Relaxed structures from a DFT study of the antiphase boundary on (0 0 1) with displacement vector 1/2[1 -1 0] in L12 Al3Li

They can include metastable forms and reference structures, such as a clean host or a free molecule. Learned potentials proposed many of the starting structures, and made any amorphous part.

The faulted cell (27 Al and 9 Li atoms), relaxed in r2SCAN:
36
Lattice="4.0009 0 0.004 0 4.0009 0.0022 0.0359 0.0194 35.9036" pbc="T T T"
Li 0 0 0
Al 2 2 0
Al 2.004 0.003 1.996
Al 0.004 2.003 1.996
Li 0.007 0.005 3.973
Al 2.008 2.006 3.989
Al 2.01 0.008 5.976
Al 0.01 2.008 5.971
Li 0.014 0.009 7.935
Al 2.014 2.01 8.006
Al 2.02 0.012 9.972
Al 0.017 2.011 9.967
Al 0.025 0.014 11.936
Li 2.025 2.014 12.008
Al 2.029 0.015 13.971
Al 0.029 2.015 13.967
Al 0.032 0.017 15.954
Li 2.032 2.018 15.97
Al 2.036 0.019 17.952
Al 0.036 2.02 17.952
Al 0.04 0.022 19.944
Li 2.04 2.022 19.934
Al 2.044 0.024 21.93
Al 0.043 2.024 21.932
Li 2.048 2.026 23.895
Al 0.047 0.025 23.962
Al 2.053 0.027 25.929
Al 0.054 2.029 25.932
Al 2.059 2.03 27.897
Li 0.058 0.029 27.963
Al 2.062 0.031 29.925
Al 0.062 2.032 29.928
Li 0.065 0.034 31.925
Al 2.065 2.034 31.914
Al 2.068 0.036 33.906
Al 0.068 2.037 33.904
